Relaxed structures from a DFT study of acac adsorbed on Cu(111)

They can include metastable forms and reference structures, such as a clean host or a free molecule. Learned potentials proposed many of the starting structures, and made any amorphous part.

A slab (C5Cu64H7O2), relaxed in rev-vdW-DF2 with the first 32 atoms held:
78
Lattice="10.2041 0 0 -5.102 8.837 0 0 0 25" pbc="T T F"
Cu 1.276 0.736 6
Cu 3.826 0.736 6
Cu 6.378 0.736 6
Cu 8.929 0.736 6
Cu 0 2.946 6
Cu 2.551 2.946 6
Cu 5.102 2.946 6
Cu 7.653 2.946 6
Cu -1.276 5.155 6
Cu 1.275 5.155 6
Cu 3.826 5.155 6
Cu 6.378 5.155 6
Cu -2.551 7.364 6
Cu 0 7.364 6
Cu 2.551 7.364 6
Cu 5.102 7.364 6
Cu 0 0 8.083
Cu 2.551 0 8.083
Cu 5.102 0 8.083
Cu 7.653 0 8.083
Cu -1.276 2.209 8.083
Cu 1.275 2.209 8.083
Cu 3.826 2.209 8.083
Cu 6.378 2.209 8.083
Cu -2.551 4.418 8.083
Cu 0 4.418 8.083
Cu 2.551 4.418 8.083
Cu 5.102 4.418 8.083
Cu -3.827 6.628 8.083
Cu -1.276 6.628 8.083
Cu 1.276 6.628 8.083
Cu 3.826 6.628 8.083
Cu 2.528 1.495 10.134
Cu 3.796 3.7 10.133
Cu -2.583 5.907 10.142
Cu -0.024 5.905 10.14
Cu 5.071 5.9 10.134
Cu -3.852 8.115 10.135
Cu -1.305 8.12 10.141
Cu -0.039 1.491 10.174
Cu 5.08 1.488 10.154
Cu 7.632 1.485 10.171
Cu -1.3 3.69 10.165
Cu 1.235 3.688 10.161
Cu 6.353 3.694 10.153
Cu 2.525 5.923 10.161
Cu 1.256 8.117 10.165
Cu 3.791 8.125 10.173
Cu 1.29 0.735 12.178
Cu 8.951 0.723 12.216
Cu 3.785 0.756 12.215
Cu 6.283 0.782 12.204
Cu 2.536 2.963 12.208
Cu 5.047 2.978 12.216
Cu 7.568 3.005 12.203
Cu -1.315 5.206 12.185
Cu 1.243 5.174 12.199
Cu 3.804 5.16 12.208
Cu 6.34 5.181 12.215
Cu -2.582 7.382 12.22
Cu -0.064 7.372 12.185
Cu 5.11 7.352 12.179
Cu 0.03 3.015 12.252
Cu 2.506 7.305 12.251
O -1.184 2.27 13.803
O 2.53 8.738 13.799
C -1.157 2.107 15.086
C 2.675 8.796 15.084
H 0.67 3.107 15.526
H 2.663 6.715 15.529
H -0.766 4.135 15.619
H 1.075 7.489 15.611
C 8.422 1.027 15.728
C -0.382 3.131 15.86
C 2.14 7.629 15.857
H 8.497 0.981 16.814
H -0.426 2.966 16.943
H 2.258 7.749 16.941

A slab (C5Cu64H7O2), relaxed in rev-vdW-DF2 with the first 32 atoms held:
78
Lattice="10.2041 0 0 -5.102 8.837 0 0 0 25" pbc="T T F"
Cu 1.276 0.736 6
Cu 3.826 0.736 6
Cu 6.378 0.736 6
Cu 8.929 0.736 6
Cu 0 2.946 6
Cu 2.551 2.946 6
Cu 5.102 2.946 6
Cu 7.653 2.946 6
Cu -1.276 5.155 6
Cu 1.275 5.155 6
Cu 3.826 5.155 6
Cu 6.378 5.155 6
Cu -2.551 7.364 6
Cu 0 7.364 6
Cu 2.551 7.364 6
Cu 5.102 7.364 6
Cu 0 0 8.083
Cu 2.551 0 8.083
Cu 5.102 0 8.083
Cu 7.653 0 8.083
Cu -1.276 2.209 8.083
Cu 1.275 2.209 8.083
Cu 3.826 2.209 8.083
Cu 6.378 2.209 8.083
Cu -2.551 4.418 8.083
Cu 0 4.418 8.083
Cu 2.551 4.418 8.083
Cu 5.102 4.418 8.083
Cu -3.827 6.628 8.083
Cu -1.276 6.628 8.083
Cu 1.276 6.628 8.083
Cu 3.826 6.628 8.083
Cu -0.029 1.488 10.134
Cu 7.622 1.489 10.141
Cu -1.305 3.704 10.136
Cu 6.353 3.702 10.128
Cu -2.573 5.911 10.134
Cu 5.079 5.909 10.129
Cu -3.85 8.113 10.137
Cu 1.245 8.114 10.14
Cu 3.797 8.115 10.142
Cu 2.525 1.499 10.191
Cu 5.061 1.48 10.158
Cu 1.257 3.696 10.19
Cu 3.78 3.687 10.156
Cu -0.013 5.896 10.17
Cu 2.508 5.9 10.158
Cu -1.307 8.137 10.171
Cu 5.114 2.99 12.149
Cu 3.835 5.202 12.15
Cu 1.182 0.716 12.165
Cu 8.872 0.746 12.215
Cu 6.359 0.751 12.196
Cu -0.097 2.931 12.165
Cu 7.61 2.964 12.21
Cu -1.33 5.172 12.198
Cu 6.352 5.178 12.207
Cu -2.598 7.367 12.195
Cu -0.034 7.383 12.206
Cu 2.521 7.397 12.195
Cu 5.062 7.377 12.207
Cu 3.821 0.712 12.289
Cu 2.504 2.958 12.268
Cu 1.221 5.218 12.29
O 3.199 1.754 13.964
O 1.799 4.151 13.974
H 5.638 1.321 15.056
C 3.7 2.199 15.066
C 2.445 4.366 15.069
H 2.662 6.481 15.052
C 3.333 3.432 15.633
C 4.751 1.345 15.715
C 2.239 5.705 15.716
H 4.387 0.309 15.795
H 1.161 5.913 15.8
H 3.817 3.711 16.568
H 5.049 1.716 16.703
H 2.714 5.778 16.701

A slab (C5Cu64H7O2), relaxed in rev-vdW-DF2 with the first 32 atoms held:
78
Lattice="10.2041 0 0 -5.102 8.837 0 0 0 25" pbc="T T F"
Cu 1.276 0.736 6
Cu 3.826 0.736 6
Cu 6.378 0.736 6
Cu 8.929 0.736 6
Cu 0 2.946 6
Cu 2.551 2.946 6
Cu 5.102 2.946 6
Cu 7.653 2.946 6
Cu -1.276 5.155 6
Cu 1.275 5.155 6
Cu 3.826 5.155 6
Cu 6.378 5.155 6
Cu -2.551 7.364 6
Cu 0 7.364 6
Cu 2.551 7.364 6
Cu 5.102 7.364 6
Cu 0 0 8.083
Cu 2.551 0 8.083
Cu 5.102 0 8.083
Cu 7.653 0 8.083
Cu -1.276 2.209 8.083
Cu 1.275 2.209 8.083
Cu 3.826 2.209 8.083
Cu 6.378 2.209 8.083
Cu -2.551 4.418 8.083
Cu 0 4.418 8.083
Cu 2.551 4.418 8.083
Cu 5.102 4.418 8.083
Cu -3.827 6.628 8.083
Cu -1.276 6.628 8.083
Cu 1.276 6.628 8.083
Cu 3.826 6.628 8.083
Cu -0.032 1.492 10.137
Cu 2.52 1.491 10.139
Cu 5.077 1.492 10.132
Cu 1.243 3.701 10.137
Cu 3.794 3.707 10.129
Cu 2.519 5.914 10.131
Cu -3.864 8.116 10.129
Cu -1.304 8.113 10.132
Cu 1.246 8.118 10.133
Cu 3.791 8.117 10.131
Cu 7.622 1.512 10.165
Cu -1.318 3.706 10.197
Cu 6.364 3.716 10.204
Cu -2.587 5.886 10.204
Cu -0.05 5.899 10.165
Cu 5.089 5.899 10.163
Cu 5.018 2.953 12.147
Cu -2.599 7.434 12.147
Cu 6.329 0.739 12.182
Cu 8.909 0.736 12.186
Cu 1.243 0.76 12.204
Cu 3.788 0.759 12.195
Cu 0.008 2.941 12.188
Cu 2.515 2.962 12.204
Cu 1.267 5.172 12.185
Cu 3.756 5.178 12.187
Cu -0.026 7.406 12.182
Cu 2.512 7.387 12.197
Cu 5.047 7.414 12.187
Cu 7.649 2.932 12.283
Cu -1.265 5.166 12.282
Cu 6.261 5.223 12.342
O 7.306 2.91 14.279
O -1.412 5.474 14.278
C 6.43 5.13 14.568
C 6.399 3.691 14.695
C -2.541 5.873 14.694
H 5.565 5.632 15.011
H 5.035 2.073 15.09
H -1.815 7.861 15.086
H 4.343 3.704 15.417
H -3.573 7.651 15.415
C 5.249 3.084 15.464
C -2.585 7.174 15.462
H 5.551 2.998 16.522
H -2.36 6.955 16.52

A slab (C5Cu64H7O2), relaxed in rev-vdW-DF2 with the first 32 atoms held:
78
Lattice="10.2041 0 0 -5.102 8.837 0 0 0 25" pbc="T T F"
Cu 1.276 0.736 6
Cu 3.826 0.736 6
Cu 6.378 0.736 6
Cu 8.929 0.736 6
Cu 0 2.946 6
Cu 2.551 2.946 6
Cu 5.102 2.946 6
Cu 7.653 2.946 6
Cu -1.276 5.155 6
Cu 1.275 5.155 6
Cu 3.826 5.155 6
Cu 6.378 5.155 6
Cu -2.551 7.364 6
Cu 0 7.364 6
Cu 2.551 7.364 6
Cu 5.102 7.364 6
Cu 0 0 8.083
Cu 2.551 0 8.083
Cu 5.102 0 8.083
Cu 7.653 0 8.083
Cu -1.276 2.209 8.083
Cu 1.275 2.209 8.083
Cu 3.826 2.209 8.083
Cu 6.378 2.209 8.083
Cu -2.551 4.418 8.083
Cu 0 4.418 8.083
Cu 2.551 4.418 8.083
Cu 5.102 4.418 8.083
Cu -3.827 6.628 8.083
Cu -1.276 6.628 8.083
Cu 1.276 6.628 8.083
Cu 3.826 6.628 8.083
Cu 5.078 1.493 10.138
Cu 7.624 1.491 10.142
Cu 6.349 3.703 10.137
Cu -2.586 5.908 10.131
Cu 5.074 5.908 10.132
Cu -1.307 8.11 10.131
Cu 1.247 8.117 10.147
Cu 3.801 8.115 10.139
Cu -0.018 1.495 10.17
Cu 2.515 1.491 10.156
Cu -1.296 3.693 10.157
Cu 1.243 3.702 10.182
Cu 3.788 3.695 10.156
Cu -0.017 5.898 10.167
Cu 2.508 5.9 10.172
Cu -3.859 8.135 10.166
Cu 1.242 0.68 12.249
Cu 3.832 0.733 12.168
Cu 8.869 0.739 12.189
Cu 6.346 0.757 12.215
Cu -0.108 2.983 12.222
Cu 2.583 2.983 12.197
Cu 5.088 2.961 12.205
Cu 7.595 2.962 12.207
Cu -1.353 5.184 12.182
Cu 3.827 5.184 12.193
Cu 6.339 5.175 12.21
Cu -2.576 7.367 12.196
Cu -0.038 7.4 12.193
Cu 2.525 7.402 12.199
Cu 5.061 7.367 12.204
Cu 1.264 5.204 12.274
O 1.358 2.13 13.734
O 0.99 4.887 14.214
H 2.8 0.308 15.044
C 1.681 2.124 15.004
C 1.541 4.607 15.32
H 1.086 0.12 15.43
C 1.959 0.774 15.589
H 2.75 6.312 15.711
C 1.807 3.283 15.762
C 1.923 5.769 16.201
H 1.08 6.471 16.273
H 2.197 0.82 16.659
H 2.162 3.162 16.785
H 2.245 5.462 17.204
